Relaxed structures from a DFT study of 4H-SiC (P63mc) with Bi on 2.78% of the Si sites (1.3×10²¹ cm⁻³); periodic array of neutral dopants, site beside 4 C (quasi-cubic), at the undoped r2SCAN lattice

They can include metastable forms, forms that only their symmetry keeps from distorting, and reference structures, such as a clean host or a free molecule. Many lattices were held, and may come from another functional.

A doped cell (1 Bi, 36 C and 35 Si atoms), relaxed in r2SCAN on the undoped crystal's lattice:
72
Lattice="9.2335 0 0 -4.6167 7.9964 0 0 0 10.0772" pbc="T T T"
Si -1.539 2.67 0.001
Si -3.074 5.329 0.001
Si -0.004 5.329 0.001
C 0.208 0.12 1.8
C 5.948 0.12 1.8
C 3.078 5.091 1.8
C 3.078 0.005 1.879
C 1.543 2.663 1.879
C 4.613 2.663 1.879
C 7.695 2.661 1.892
C 0.004 5.333 1.892
C 6.152 5.333 1.892
Si 0.029 1.82 2.519
Si 3.078 1.777 2.512
Si 6.127 1.82 2.519
Si -1.539 4.442 2.523
Si 1.516 4.396 2.519
Si 4.64 4.396 2.519
Si -3.026 7.111 2.519
Si -0.052 7.111 2.519
Bi 3.078 7.108 2.521
C -0.001 1.773 4.412
C 3.078 1.777 4.406
C 6.156 1.773 4.412
C -1.539 4.442 4.415
C 1.542 4.445 4.412
C 4.613 4.445 4.412
C -3.082 7.109 4.412
C 0.004 7.109 4.412
C 3.078 7.108 4.675
Si 3.078 0.003 5.036
Si -1.539 2.666 5.041
Si 1.541 2.664 5.036
Si 4.614 2.664 5.036
Si -3.077 5.33 5.041
Si -0.001 5.33 5.041
Si 0.036 0.021 5.105
Si 6.12 0.021 5.105
Si 3.078 5.29 5.105
C -1.539 2.665 6.928
C 1.536 2.667 6.916
C 4.619 2.667 6.916
C -3.078 5.331 6.928
C 0 5.331 6.928
C -1.539 7.994 6.916
C 0.015 0.009 6.968
C 6.141 0.009 6.968
C 3.078 5.314 6.968
Si 1.557 0.899 7.553
Si 4.598 0.899 7.553
Si 7.695 0.896 7.568
Si 3.078 3.533 7.553
Si 0 3.554 7.556
Si 6.155 3.554 7.556
Si -1.539 6.22 7.556
Si 1.533 6.216 7.568
Si 4.623 6.216 7.568
C 1.562 0.902 9.426
C 4.594 0.902 9.426
C 3.078 3.528 9.426
C 7.695 0.89 9.462
C 0.001 3.553 9.452
C 6.154 3.553 9.452
C -1.539 6.221 9.452
C 1.538 6.219 9.462
C 4.618 6.219 9.462
Si 0.036 0.021 10.018
Si 6.12 0.021 10.018
Si 3.078 5.289 10.018
Si 3.078 0.003 10.069
Si 1.542 2.664 10.069
Si 4.614 2.664 10.069

A doped cell (1 Bi, 36 C and 35 Si atoms), relaxed in r2SCAN on the undoped crystal's lattice:
72
Lattice="9.2335 0 0 -4.6167 7.9964 0 0 0 10.0772" pbc="T T T"
Bi 0 0 0.03
Si 4.617 2.665 0.001
C -1.534 2.659 1.887
C 1.534 2.659 1.887
C 4.617 2.665 1.887
C -3.081 5.339 1.887
C 0 5.331 1.876
C 3.081 5.339 1.887
C -1.547 7.996 1.887
C 1.547 7.996 1.887
C 0 0 2.221
Si 3.079 1.778 2.524
Si 6.154 1.778 2.524
Si -1.538 4.443 2.514
Si 1.538 4.443 2.514
Si 4.617 4.441 2.524
Si 0 7.106 2.514
Si 0 1.812 2.601
Si -3.048 7.09 2.601
Si 3.048 7.09 2.601
C 3.076 1.776 4.415
C 6.157 1.776 4.415
C -1.536 4.444 4.397
C 1.536 4.444 4.397
C 4.617 4.445 4.415
C 0 7.105 4.397
C 0 1.801 4.467
C -3.057 7.096 4.467
C 3.057 7.096 4.467
Si -1.542 2.682 5.043
Si 1.542 2.682 5.043
Si 4.617 2.665 5.04
Si -3.065 5.32 5.043
Si 0 5.331 5.031
Si 3.065 5.32 5.043
Si -1.523 7.991 5.043
Si 1.523 7.991 5.043
Si 0 0 5.051
C -1.545 2.684 6.911
C 1.545 2.684 6.911
C 4.617 2.665 6.932
C -3.065 5.317 6.911
C 0 5.331 6.92
C 3.065 5.317 6.911
C -1.52 7.992 6.911
C 1.52 7.992 6.911
C 0 0 6.961
Si 1.581 0.913 7.502
Si 7.652 0.913 7.502
Si 0 3.553 7.54
Si -1.539 6.22 7.54
Si 1.539 6.22 7.54
Si 4.617 6.171 7.502
Si 4.617 0.89 7.559
Si 3.079 3.553 7.559
Si 6.154 3.553 7.559
C 1.755 1.013 9.347
C 7.479 1.013 9.347
C 4.617 5.97 9.347
C 0 3.549 9.442
C -1.543 6.222 9.442
C 1.543 6.222 9.442
C 4.617 0.89 9.455
C 3.079 3.553 9.455
C 6.154 3.553 9.455
Si 3.123 0.002 10.071
Si 6.11 0.002 10.071
Si 1.563 2.704 10.071
Si 7.67 2.704 10.071
Si 0 5.331 10.065
Si 3.057 5.291 10.071
Si 6.176 5.291 10.071
